Relaxed structures: Zn0.1875Mg0.8125S0.5625Se0.4375/Hg0.0625Zn0.1875Mg0.75S0.5625Se0.4375 on InP(001)

Each layer is strained to the substrate's lattice, and an alloy is one quasirandom cell.

A superlattice of the two layers (HgMg39S28Se20Zn8), relaxed in r2SCAN:
96
Lattice="8.3226 0 0 0 8.3226 0 0 0 32.9385" pbc="T T T"
Zn 8.239 8.309 0.548
Mg 4.249 0.047 0.625
Mg 8.284 4.171 0.596
Mg 4.196 4.097 0.724
S 2.035 4.144 1.934
Se 1.999 8.314 1.896
S 6.329 0.005 1.952
S 6.291 4.141 2.014
Mg 1.985 2.121 3.336
Mg 6.346 2.061 3.331
Mg 2.052 6.176 3.308
Mg 6.285 6.246 3.296
Se 4.164 2.116 4.69
Se 4.164 6.194 4.745
S 0.005 2.053 4.782
Se 0.012 6.257 4.837
Mg 4.152 0.016 6.123
Zn 0.023 0.084 6.09
Mg 0.006 4.061 6.221
Mg 4.155 4.128 6.286
Se 6.317 0.026 7.492
Se 2.014 0.077 7.543
S 2.049 4.083 7.613
S 6.272 4.134 7.562
Mg 1.985 6.201 8.903
Mg 6.337 6.197 8.885
Zn 2.05 2.115 8.95
Mg 6.268 2.125 8.954
S 4.104 2.105 10.177
Se 4.166 6.219 10.238
S 0.057 2.054 10.259
S 8.316 6.274 10.326
Zn 8.292 0.028 11.523
Mg 4.198 0.085 11.556
Mg 0.027 4.142 11.605
Mg 4.135 4.074 11.638
S 6.313 0.047 12.849
Se 2.013 0.037 12.915
S 6.255 4.118 12.896
S 2.069 4.123 12.973
Mg 6.254 6.247 14.151
Mg 6.319 2.079 14.274
Mg 2.074 6.194 14.285
Mg 2.013 2.127 14.405
S 8.28 2.099 15.748
Se 4.202 6.245 15.699
Se 8.283 6.222 15.701
Se 4.209 2.08 15.753
Mg 8.247 0.045 17.097
Mg 8.291 4.115 17.156
Mg 4.187 4.185 17.228
Mg 4.234 8.3 17.227
Se 2.026 0.025 18.547
S 2.051 4.138 18.484
S 6.268 4.205 18.554
S 6.295 8.281 18.583
Zn 6.337 6.22 19.812
Mg 6.264 2.103 19.87
Mg 1.962 6.151 19.862
Mg 2.044 2.176 19.958
S 4.184 2.039 21.148
Se 4.225 6.293 21.088
S 8.232 6.164 21.238
S 8.277 2.172 21.28
Mg 8.285 0.002 22.509
Mg 4.191 0.059 22.565
Zn 8.222 4.179 22.563
Hg 4.232 4.151 22.652
Se 2.065 0.043 23.971
Se 1.929 4.124 23.991
S 6.387 4.2 24.053
Se 6.255 8.306 24.061
Zn 6.277 6.178 25.338
Mg 2.072 6.25 25.379
Mg 2.066 2.076 25.539
Mg 6.271 2.164 25.458
Se 4.244 6.191 26.745
S 4.2 2.12 26.82
Se 8.264 6.224 26.796
S 8.296 2.1 26.855
Mg 4.273 0.031 28.14
Mg 8.232 0.047 28.184
Mg 4.187 4.12 28.272
Mg 8.313 4.113 28.252
Se 2.099 0.02 29.505
S 2.072 4.133 29.575
S 6.267 4.183 29.617
S 6.243 8.284 29.605
Zn 6.307 6.231 30.845
Mg 6.25 2.069 30.919
Mg 2.021 6.205 30.895
Mg 2.08 2.109 30.98
Se 4.242 6.208 32.207
S 8.243 6.285 32.208
S 8.298 2.032 32.267
S 4.189 2.1 32.25
